Relaxed crystal structures

BiGaO3 (Pcca), relaxed in r2SCAN:
{"group": "Pcca", "cell": {"a": 5.439, "b": 5.147, "c": 9.974}, "sites": [["Bi", "4d", 0.25, 0, 0.1107], ["Ga", "4e", 0.25, 0.5, 0.3575], ["O", "4c", 0, 0.3611, 0.25], ["O", "8f", 0.0966, 0.2312, 0.948]]}

ZnGa2O4 (Fd-3m), relaxed in r2SCAN:
{"group": "Fd-3m", "origin": 2, "cell": {"a": 8.343}, "sites": [["Zn", "8a", 0.125, 0.125, 0.125], ["Ga", "16d", 0.5, 0.5, 0.5], ["O", "32e", 0.2615, 0.2615, 0.2615]]}

ZnGa2O4 (Fd-3m), relaxed in PBEsol:
{"group": "Fd-3m", "origin": 2, "cell": {"a": 8.34}, "sites": [["Zn", "8a", 0.125, 0.125, 0.125], ["Ga", "16d", 0.5, 0.5, 0.5], ["O", "32e", 0.2613, 0.2613, 0.2613]]}

La3GaO6 (Cmc21), relaxed in r2SCAN:
{"group": "Cmc2_1", "cell": {"a": 9.4, "b": 11.826, "c": 5.681}, "sites": [["La", "4a", 0, 0.1052, 0], ["La", "8b", 0.1938, 0.3929, 0.0375], ["Ga", "4a", 0, 0.3085, 0.5751], ["O", "4a", 0, 0.2859, 0.2529], ["O", "4a", 0, 0.4549, 0.7004], ["O", "8b", 0.1519, 0.24, 0.7368], ["O", "8b", 0.1589, 0.0114, 0.2718]]}

Ho3GaO6 (Cmc21), relaxed in r2SCAN:
{"group": "Cmc2_1", "cell": {"a": 8.783, "b": 11.012, "c": 5.378}, "sites": [["Ho", "4a", 0, 0.1019, 0], ["Ho", "8b", 0.1934, 0.3948, 0.0479], ["Ga", "4a", 0, 0.3068, 0.5779], ["O", "4a", 0, 0.2841, 0.2397], ["O", "4a", 0, 0.4615, 0.7219], ["O", "8b", 0.1586, 0.2358, 0.7577], ["O", "8b", 0.1604, 0.0169, 0.2746]]}

SrGa4O7 (C2/c), relaxed in r2SCAN:
{"group": "C2/c", "cell": {"a": 13.505, "b": 9.223, "c": 5.719, "beta": 105.8}, "sites": [["Sr", "4e", 0, 0.1865, 0.25], ["Ga", "8f", 0.1194, 0.4398, 0.7594], ["Ga", "8f", 0.1683, 0.0885, 0.7977], ["O", "4e", 0, 0.4644, 0.25], ["O", "8f", 0.1162, 0.0457, 0.0537], ["O", "8f", 0.1203, 0.2577, 0.6457], ["O", "8f", 0.1886, 0.4367, 0.0948]]}

Sr3Ga2O6 (P21), relaxed in r2SCAN:
{"group": "P2_1", "cell": {"a": 10.852, "b": 5.045, "c": 6.538, "beta": 97.07}, "sites": [["Sr", "2a", 0.2481, 0.0391, 0.3979], ["Sr", "2a", 0.8906, 0.0303, 0.3572], ["Sr", "2a", 0.6124, 0, 0.9214], ["Ga", "2a", 0.0308, 0.5656, 0.1521], ["Ga", "2a", 0.4651, 0.5288, 0.6353], ["O", "2a", 0.192, 0.5005, 0.2681], ["O", "2a", 0.9295, 0.52, 0.3629], ["O", "2a", 0.5883, 0.4964, 0.8577], ["O", "2a", 0.3188, 0.4178, 0.7064], ["O", "2a", 0.0332, 0.9347, 0.1039], ["O", "2a", 0.4654, 0.8973, 0.5895]]}
